Relaxed structures: amorphous Mg45Ca36Zr19

A learned potential made each cell by melting and quenching, and DFT then relaxed it at 0 K.

A cell of the glass, with its volume free (36 Ca, 45 Mg and 19 Zr atoms), relaxed in r2SCAN:
100
Lattice="14.4051 0 0 0 14.4051 0 0 0 14.4051" pbc="T T T"
Zr 3.772 7.278 0.001
Ca 8.548 4.173 0.295
Zr 1.297 9.411 0.429
Zr 2.889 4.557 0.615
Mg 9.182 10.575 0.664
Mg 10.122 1.353 0.808
Mg 5.175 2.518 0.808
Ca 1.937 1.245 0.914
Mg 8.116 13.623 1.109
Zr 2.394 12.136 1.225
Zr 13.275 8.11 1.342
Zr 11.192 12.757 1.444
Mg 5.012 13.922 1.351
Mg 14.157 4.394 1.472
Mg 6.241 11.27 1.634
Ca 10.002 6.989 1.858
Ca 5.921 5.857 2.163
Mg 4.203 9.22 2.221
Zr 13.9 11.409 2.281
Zr 1.803 6.629 2.463
Zr 11.358 9.848 2.696
Ca 13.279 0.67 2.864
Ca 11.082 3.649 3.109
Ca 7.179 2.134 3.215
Mg 3.689 4.055 3.509
Mg 1.695 9.561 3.525
Zr 9.152 11.684 3.467
Mg 9.965 0.245 3.649
Ca 7.472 8.979 3.704
Mg 13.286 6.256 3.791
Mg 4.118 11.634 4.082
Ca 3.734 0.78 4.249
Mg 6.692 13.307 4.157
Zr 11.866 12.22 4.383
Ca 0.717 3.558 4.51
Mg 13.489 9.373 4.813
Ca 1.004 12.897 4.841
Ca 4.313 7.328 5.064
Mg 11.02 7.426 5.052
Ca 8.23 5.685 5.204
Mg 1.153 6.894 5.586
Mg 12.165 0.729 6.215
Ca 8.935 2.384 6.248
Ca 9.963 9.961 6.53
Ca 9.17 13.278 6.526
Ca 12.012 4.449 6.607
Mg 6.114 0.572 6.811
Ca 2.239 10.051 6.843
Ca 6.183 10.72 6.767
Ca 4.28 3.673 6.893
Mg 3.751 13.092 7.101
Ca 1.038 1.203 7.458
Ca 13.126 11.55 7.55
Mg 0.772 4.732 7.716
Ca 13.275 7.663 7.893
Mg 9.9 7.132 8.14
Ca 6.544 6.711 8.271
Ca 2.856 7.031 8.867
Mg 9.63 4.333 8.954
Mg 7.034 2.593 9.059
Mg 1.433 12.683 9.276
Mg 12.926 14.23 9.312
Ca 9.991 1.129 9.373
Mg 10.377 12.127 9.504
Ca 4.116 0.751 9.741
Ca 7.179 13.182 9.73
Mg 0.542 9.826 9.788
Ca 13.013 3.207 10.015
Mg 2.041 3.404 10.008
Mg 11.474 9.347 10.168
Mg 5.065 4.396 10.318
Ca 8.004 9.487 10.313
Ca 4.178 10.932 10.264
Mg 11.521 6.276 10.679
Mg 0.155 6.17 10.768
Mg 13.065 11.788 11.175
Ca 8.269 5.877 11.479
Zr 4.968 7.596 11.571
Ca 0.801 0.52 11.678
Zr 2.315 8.635 11.933
Zr 2.916 5.558 12.047
Mg 10.423 3.202 12.127
Mg 10.02 11.152 12.343
Zr 13.715 8.705 12.396
Ca 11.083 14.163 12.503
Ca 7.13 1.43 12.577
Mg 3.664 2.524 12.585
Zr 1.346 11.425 12.639
Mg 0.585 3.696 12.881
Mg 3.814 13.543 12.934
Mg 6.849 11.929 12.977
Mg 10.702 8.266 13.24
Zr 5.474 5.064 13.326
Mg 12.169 5.504 13.635
Zr 4.017 10.412 13.699
Mg 0.747 6.503 13.949
Ca 7.05 8.403 14.033
Zr 12.705 10.656 14.097
Mg 12.785 2.195 14.156
Mg 13.964 13.437 14.32

A cell of the glass, with its volume free (36 Ca, 45 Mg and 19 Zr atoms), relaxed in r2SCAN:
100
Lattice="14.4228 0 0 0 14.4228 0 0 0 14.4228" pbc="T T T"
Ca 7.656 11.184 0.156
Mg 2.521 8.459 0.342
Mg 1.258 3.614 0.543
Mg 11.48 4.766 0.538
Mg 8.768 8.082 0.476
Zr 11.025 10.551 0.516
Mg 7.74 1.006 0.661
Mg 4.849 2.758 1.262
Ca 8.031 4.588 1.352
Ca 2.113 0.506 1.752
Ca 13.296 12.858 1.818
Ca 5.731 8.009 1.873
Ca 10.598 1.712 2.127
Mg 11.029 7.4 2.093
Ca 14.056 8.985 2.105
Ca 3.008 11.24 2.072
Mg 13.574 5.608 2.602
Ca 2.346 6.034 2.591
Mg 13.919 2.524 2.691
Ca 9.381 12.746 2.962
Mg 8.91 9.532 3.072
Mg 6.105 11.319 3.182
Ca 5.848 0.352 3.695
Mg 11.071 4.382 3.703
Mg 2.743 3.038 3.756
Mg 5.349 4.872 3.762
Mg 11.747 10.557 4.118
Ca 8.423 6.405 4.428
Mg 7.985 3.016 4.578
Ca 3.497 8.705 4.65
Ca 12.769 0.357 4.999
Mg 0.56 7.478 5.19
Mg 6.66 9.155 5.159
Mg 3.949 12.147 5.236
Ca 11.858 7.095 5.346
Mg 9.627 0.426 5.414
Ca 0.643 11.067 5.359
Ca 1.945 0.351 5.709
Ca 14.323 4.126 5.669
Mg 2.922 5.51 5.903
Mg 9.595 9.408 6.107
Ca 7.556 12.105 6.257
Ca 4.783 2.76 6.502
Zr 10.921 12.232 6.849
Ca 10.622 3.517 6.962
Ca 5.77 6.543 7.004
Mg 7.639 1.045 7.251
Mg 13.851 13.145 7.594
Mg 4.947 13.777 7.614
Mg 9.436 6.657 7.729
Ca 4.504 10.226 7.725
Ca 12.839 9.33 7.823
Mg 14.166 1.781 8.066
Zr 11.185 0.388 8.161
Mg 7.437 3.963 8.276
Zr 2.247 12.54 8.337
Ca 1.788 7.758 8.4
Mg 7.378 8.949 8.38
Mg 12.792 5.653 8.579
Mg 2.693 1.355 9.01
Zr 9.9 10.114 9.171
Zr 9.035 13.158 9.174
Zr 11.925 12.189 9.747
Zr 9.289 1.81 9.782
Ca 4.304 4.842 9.804
Ca 5.95 1.208 10.028
Mg 12.21 2.691 10.162
Zr 7.642 6.558 10.296
Mg 0.368 10.859 10.269
Zr 9.576 4.383 10.353
Zr 10.737 7.244 10.415
Mg 5.1 8.171 10.465
Mg 3.17 10.491 10.627
Ca 6.454 11.484 10.723
Ca 0.207 14.29 10.709
Mg 3.667 13.414 10.84
Ca 0.81 4.127 10.887
Mg 13.918 7.299 11.002
Zr 12.108 9.655 11.119
Zr 11.169 14.397 11.36
Mg 2.323 7.815 11.802
Zr 8.686 8.931 11.883
Mg 12.206 5.04 12.117
Zr 9.905 11.547 12.096
Mg 8.147 14.315 12.205
Ca 6.887 3.54 12.437
Ca 3.082 1.793 12.656
Zr 9.319 5.99 12.753
Zr 12.716 12.144 12.88
Mg 10.007 2.571 13.021
Mg 6.444 7.196 13.069
Mg 14.35 9.419 13.267
Mg 4.735 9.839 13.261
Ca 1.822 12.134 13.283
Zr 11.519 7.929 13.413
Ca 3.764 5.42 13.664
Ca 13.264 1.541 13.776
Mg 0.14 6.326 13.991
Ca 5.165 13.62 14.076
Zr 10.456 13.522 14.245

A cell of the glass, with its volume free (36 Ca, 45 Mg and 19 Zr atoms), relaxed in r2SCAN:
100
Lattice="14.383 0 0 0 14.383 0 0 0 14.383" pbc="T T T"
Ca 11.356 3.579 0.091
Ca 12.052 11.982 0.063
Ca 5.738 7.836 0.388
Zr 2.597 6.244 0.579
Zr 2.148 1.416 0.671
Zr 11.577 6.71 0.832
Mg 5.872 13.709 0.843
Mg 5.384 4.578 1.22
Mg 13.801 8.814 1.559
Zr 2.65 8.993 1.588
Zr 5.276 10.79 1.727
Ca 8.625 12.036 1.744
Mg 0.746 11.376 1.786
Mg 14.145 14.074 1.759
Mg 11.186 0.566 1.873
Zr 14.055 2.746 2.011
Mg 10.868 9.456 2.043
Zr 14.129 5.845 2.169
Zr 3.179 13.206 2.166
Ca 8.095 2.393 2.297
Zr 2.525 4.071 2.653
Zr 4.567 1.384 2.774
Ca 8.48 6.783 2.967
Mg 4.453 6.889 3.195
Zr 1.676 1.295 3.621
Ca 11.46 4.318 3.657
Ca 12.229 11.974 3.785
Zr 5.786 12.618 3.825
Mg 12.177 7.715 3.935
Zr 3.195 10.833 3.94
Zr 1.546 6.943 4.042
Mg 5.613 4.102 4.101
Mg 6.067 9.349 4.219
Mg 12.981 1.043 4.476
Mg 0.331 9.696 4.477
Mg 0.844 12.86 4.58
Zr 0.44 3.922 4.753
Ca 9.544 14.361 4.874
Ca 9.192 10.232 5.001
Zr 3.752 13.932 5.212
Mg 6.36 1.198 5.339
Zr 3.244 2.683 5.497
Zr 3.131 5.364 5.709
Ca 8.563 3.949 5.771
Mg 6.305 6.47 5.818
Mg 3.782 8.39 5.906
Mg 13.351 6.168 6.163
Mg 10.133 6.987 6.437
Mg 4.665 11.22 6.582
Mg 0.986 0.888 6.772
Mg 6.903 12.989 6.775
Ca 11.957 3.027 7.104
Mg 1.297 7.72 7.145
Ca 12.515 9.471 7.051
Ca 12.501 13.523 7.392
Ca 1.485 11.494 7.485
Ca 5.59 3.474 7.627
Ca 6.968 9.012 7.599
Ca 8.672 1.216 8.208
Ca 1.009 4.146 8.294
Ca 4.332 0.121 8.543
Ca 9.323 11.794 8.59
Mg 12.047 5.901 8.945
Ca 4.151 6.297 9.021
Mg 3.569 9.395 8.975
Ca 8.36 5.623 9.169
Mg 5.598 11.514 9.567
Mg 13.3 1.529 9.723
Mg 1.225 14.123 9.887
Ca 10.457 8.7 10.067
Mg 3.601 3.086 10.335
Ca 0.131 8.04 10.264
Mg 7.374 13.732 10.624
Mg 10.735 14.169 10.59
Ca 10.524 3.155 10.818
Ca 13.178 11.7 10.752
Mg 2.543 11.568 10.92
Ca 6.743 2.677 11.144
Ca 6.729 8.383 11.062
Mg 13.587 4.306 11.23
Mg 1.991 5.425 11.682
Mg 1.327 2.061 11.885
Mg 9.726 11.59 11.967
Mg 5.136 5.583 12.231
Mg 11.367 6.22 12.157
Ca 4.085 0.024 12.323
Ca 3.273 8.539 12.354
Ca 6.4 11.435 12.892
Ca 12.957 0.929 13.085
Mg 12.196 9.026 13.064
Mg 0.588 10.154 13.339
Mg 1.038 13.241 13.308
Ca 8.945 0.412 13.476
Mg 3.486 3.559 13.495
Ca 8.28 5.153 13.604
Mg 14.339 7.028 13.564
Ca 9.107 8.83 13.867
Mg 3.258 11.439 14.003
Zr 0.449 4.111 14.145
Mg 5.891 2.075 14.256

A cell of the glass, with its volume free (36 Ca, 45 Mg and 19 Zr atoms), relaxed in r2SCAN:
100
Lattice="14.3888 0 0 0 14.3888 0 0 0 14.3888" pbc="T T T"
Ca 2.618 5.796 0.302
Zr 3.682 0.228 0.429
Ca 12.647 1.081 0.478
Mg 8.363 7.723 0.526
Mg 9.861 10.247 0.728
Zr 4.643 3.244 0.773
Ca 11.672 6.953 1.141
Ca 12.837 11.923 1.246
Zr 6.413 1.064 1.444
Mg 2.114 11.74 1.453
Mg 1.531 2.627 1.589
Mg 4.294 9.438 1.62
Mg 9.272 2.408 1.987
Ca 0.645 8.897 1.964
Ca 9.114 13.307 2.201
Ca 5.674 6.431 2.337
Mg 0.926 14.227 2.51
Ca 5.041 12.52 2.803
Ca 12.217 3.448 3.042
Ca 0.416 5.563 3.061
Ca 7.523 9.739 3.125
Mg 3.806 1.266 3.395
Mg 6.608 3.295 3.407
Mg 3.503 4.209 3.621
Ca 9.048 5.853 3.745
Ca 11.34 9.866 3.711
Mg 3.108 7.531 3.968
Mg 0.238 11.442 4.258
Mg 0.899 2.354 4.622
Mg 3.192 10.521 4.735
Ca 12.671 14.152 4.846
Ca 6.489 0.316 5.223
Ca 9.48 2.21 5.246
Mg 1.982 13.772 5.279
Mg 5.799 8.039 5.425
Ca 12.237 6.873 5.602
Mg 0.756 8.67 5.559
Mg 6.208 10.952 6.105
Ca 9.399 12.441 6.068
Ca 5.888 4.812 6.183
Ca 1.873 5.447 6.208
Ca 8.861 8.706 6.567
Ca 12.744 3.633 6.771
Ca 3.605 2.1 6.909
Mg 4.236 12.887 6.906
Ca 12.585 10.353 7.072
Mg 0.206 1.004 7.368
Mg 1.479 11.435 7.594
Ca 3.652 8.8 7.836
Ca 9.228 4.945 7.89
Mg 7.708 1.653 8.065
Zr 6.997 12.911 8.42
Ca 10.959 0.887 8.604
Mg 6.333 7.03 8.628
Mg 0.955 3.61 8.753
Mg 13.415 13.015 8.808
Ca 0.222 7.174 8.908
Mg 2.39 14.179 8.915
Mg 3.643 5.334 9.012
Zr 6.913 10.048 9.073
Mg 6.051 3.719 9.51
Zr 5.473 0.297 9.698
Ca 10.698 7.898 9.709
Ca 9.951 11.498 9.723
Zr 4.266 11.689 9.7
Mg 13.42 10.143 10.333
Zr 3.421 2.493 10.4
Ca 12.35 4.424 10.74
Mg 2.051 9.649 10.761
Mg 8.415 0.077 10.902
Mg 1.19 12.38 10.894
Ca 0.093 1.315 11.053
Zr 5.256 9.115 11.129
Ca 8.717 3.394 11.165
Mg 7.299 6.411 11.266
Mg 3.068 7.006 11.329
Zr 6.521 12.054 11.417
Mg 1.391 4.647 11.485
Zr 3.615 14.069 11.788
Mg 11.133 1.399 11.91
Zr 8.189 9.234 12.097
Ca 12.362 12.801 12.091
Zr 4.764 4.659 12.288
Mg 10.091 6.485 12.594
Ca 14.044 7.419 12.608
Zr 5.678 1.746 12.683
Mg 11.426 9.569 12.701
Zr 2.703 2.483 13.141
Mg 0.41 10.643 13.236
Zr 3.868 11.52 13.169
Mg 9.207 12.299 13.157
Zr 5.659 7.642 13.543
Mg 2.748 8.811 13.6
Mg 0.984 13.687 13.711
Mg 8.796 1.01 13.777
Mg 10.916 3.835 14.016
Mg 13.963 4.192 14.104
Zr 6.289 13.295 14.117
Zr 6.742 10.475 14.169
Ca 7.61 4.525 14.35

A cell of the glass, with its volume free (36 Ca, 45 Mg and 19 Zr atoms), relaxed in r2SCAN:
100
Lattice="14.373 0 0 0 14.373 0 0 0 14.373" pbc="T T T"
Mg 5.879 13.168 0.073
Mg 6.409 6.61 0.176
Ca 0.107 12.947 0.373
Ca 12.616 6.146 0.486
Mg 11.38 11.224 0.682
Ca 3.458 7.911 1.027
Zr 7.129 4.017 1.539
Mg 9.178 6.399 1.583
Ca 7.583 9.455 1.642
Ca 3.624 4.193 1.675
Mg 5.517 1.312 1.851
Mg 3.124 13.661 2.073
Mg 11.129 8.638 2.163
Mg 0.752 1.423 2.284
Ca 8.542 12.962 2.312
Ca 11.68 2.928 2.465
Mg 2.06 10.71 2.503
Mg 5.208 11.599 2.489
Mg 8.453 1.724 2.945
Mg 12.133 13.411 2.858
Mg 0.05 7.487 3.065
Zr 13.349 10.361 3.28
Zr 6.473 6.295 3.389
Mg 0.315 4.417 3.516
Mg 11.713 6.167 3.7
Mg 4.88 8.956 3.881
Mg 10.056 10.732 3.895
Zr 6.059 3.447 4.126
Zr 8.926 4.543 4.159
Mg 6.292 14.101 4.429
Zr 8.699 7.783 4.494
Ca 3.278 1.486 4.566
Ca 0.631 12.938 4.592
Ca 3.629 5.86 4.998
Zr 7.153 10.75 5.046
Mg 13.93 1.605 5.094
Ca 10.659 0.885 5.232
Zr 12.054 8.932 5.318
Ca 1.704 9.097 5.376
Ca 4.02 11.876 5.494
Mg 12.101 3.969 5.723
Mg 11.876 11.998 5.653
Mg 7.647 1.861 6.155
Zr 8.631 12.778 6.267
Zr 7.18 5.445 6.359
Zr 10.319 6.507 6.366
Ca 13.974 6.547 6.634
Zr 6.299 8.309 6.602
Ca 1.465 3.61 6.815
Mg 9.34 9.626 6.824
Mg 4.887 3.27 7.065
Mg 9.578 3.78 7.305
Mg 12.891 14.042 7.482
Ca 1.716 0.165 7.782
Ca 14.191 10.888 7.914
Ca 5.541 14.114 7.858
Zr 6.94 10.857 8.072
Mg 12.997 2.522 8.204
Mg 11.584 8.504 8.41
Ca 10.003 0.913 8.653
Ca 3.177 6.667 8.697
Zr 8.566 7.242 8.762
Ca 3.417 10.455 8.758
Ca 10.785 11.648 8.839
Zr 11.802 5.365 8.889
Mg 7.114 2.522 9.15
Mg 6.211 5.383 9.455
Mg 0.413 4.705 9.645
Mg 8.08 13.009 9.754
Mg 5.875 8.475 9.891
Ca 3.583 3.032 10.115
Zr 9.255 4.569 10.193
Ca 14.143 7.882 10.419
Zr 8.642 9.568 10.557
Mg 0.538 1.954 10.669
Mg 11.723 2.582 10.995
Zr 10.664 7.186 10.974
Mg 5.728 11.413 10.979
Ca 2.618 13.427 10.982
Ca 12.96 13.671 11.021
Mg 0.581 10.921 11.477
Ca 5.943 0.297 11.566
Mg 8.996 1.395 11.617
Mg 2.922 8.821 11.705
Mg 12.773 5.116 11.82
Zr 7.977 6.792 11.839
Mg 11.812 10.261 11.797
Mg 4.762 6.525 11.97
Ca 6.302 3.73 12.588
Ca 1.727 5.45 12.716
Mg 6.22 9.213 12.902
Ca 8.757 12.117 12.864
Ca 9.841 4.137 13.545
Mg 9.848 8.616 13.623
Ca 3.082 1.338 13.746
Ca 13.908 2.602 13.774
Ca 3.419 11.307 13.77
Ca 11.015 0.347 14.201
Ca 14.26 9.272 14.317
Mg 7.81 1.171 14.364

A cell of the glass, with its volume free (36 Ca, 45 Mg and 19 Zr atoms), relaxed in r2SCAN:
100
Lattice="14.3718 0 0 0 14.3718 0 0 0 14.3718" pbc="T T T"
Mg 7.087 10.238 0.157
Ca 11.962 14.114 0.176
Ca 3.61 9.424 0.252
Mg 12.026 7.804 0.378
Ca 1.075 6.907 1.028
Mg 9.842 2.735 1.136
Mg 9.016 8.161 1.366
Ca 0.889 1.017 1.669
Ca 14.337 10.729 1.662
Ca 3.672 3.973 1.842
Ca 3.756 12.687 1.902
Ca 6.35 1.632 2.328
Ca 7.895 5.042 2.75
Ca 5.039 7.072 2.804
Mg 9.132 10.999 2.786
Mg 12.244 2.207 2.915
Ca 11.415 5.679 2.938
Mg 6.76 12.765 2.917
Mg 11.578 9.258 3.037
Ca 9.501 14.338 2.994
Mg 0.374 4.161 3.108
Mg 6.063 10.01 3.067
Mg 14.19 7.373 4.013
Ca 2.507 9.483 4.112
Ca 12.466 13.119 4.062
Mg 1.336 12.808 4.19
Zr 8.616 8.147 4.332
Ca 3.293 1.363 4.666
Mg 14.356 1.562 5.004
Ca 9.632 2.692 5.085
Mg 6.758 0.219 5.248
Mg 6.062 3.346 5.363
Ca 2.783 5.57 5.458
Mg 13.741 10.355 5.499
Mg 11.574 7.784 5.582
Mg 10.484 10.62 5.578
Mg 7.661 11.21 5.557
Zr 6.682 6.338 5.81
Mg 5.587 9.014 5.822
Ca 4.366 12.176 5.863
Mg 9.73 5.647 5.957
Mg 9.511 13.622 6.286
Ca 13.097 4.44 6.364
Mg 11.849 0.988 6.833
Mg 14.175 7.787 6.979
Zr 8.631 8.457 7.014
Ca 0.993 13.763 7.301
Mg 1.758 2.726 7.42
Mg 12.125 12.361 7.401
Zr 7.761 1.875 7.611
Mg 4.757 0.711 7.688
Ca 2.939 8.612 7.894
Mg 7.077 13.093 7.948
Zr 11.632 9.32 8.191
Zr 7.917 5.044 8.262
Ca 4.733 3.966 8.38
Mg 1.139 5.69 8.495
Zr 5.899 7.178 8.478
Mg 6.523 10.222 8.483
Zr 10.444 3.356 8.637
Zr 11.322 6.425 8.627
Zr 9.524 11.236 8.721
Mg 13.609 2.049 8.962
Ca 0.286 10.739 9.077
Mg 9.73 0.175 9.166
Zr 8.791 8.076 9.75
Ca 3.929 11.824 9.699
Zr 13.738 7.846 9.976
Ca 2.655 0.749 10.233
Zr 7.609 3.025 10.242
Zr 12.865 4.739 10.345
Mg 3.476 6.343 10.447
Ca 12.75 13.316 10.424
Mg 1.598 3.776 10.507
Ca 6.525 0.037 10.795
Zr 9.682 5.191 10.932
Zr 11.253 9.977 10.994
Zr 6.774 5.952 11.051
Mg 7.835 11.067 11.402
Ca 5.46 8.897 11.516
Mg 2.135 8.989 11.451
Mg 4.488 3.582 11.623
Mg 9.97 12.96 11.722
Zr 11.611 7.13 11.751
Ca 10.4 2.026 12.014
Mg 0.668 6.231 12.143
Ca 14.231 1.618 12.285
Zr 8.926 8.235 12.544
Mg 13.828 9.354 12.799
Ca 1.456 12.279 12.792
Mg 4.962 12.123 12.937
Mg 3.931 6.113 13.442
Ca 7.069 3.537 13.589
Mg 1.872 3.825 13.559
Ca 3.97 0.987 13.685
Ca 12.785 4.35 14.114
Mg 9.681 5.639 14.097
Mg 6.659 7.001 14.204
Ca 10.676 10.766 14.239
Ca 7.864 13.708 14.184
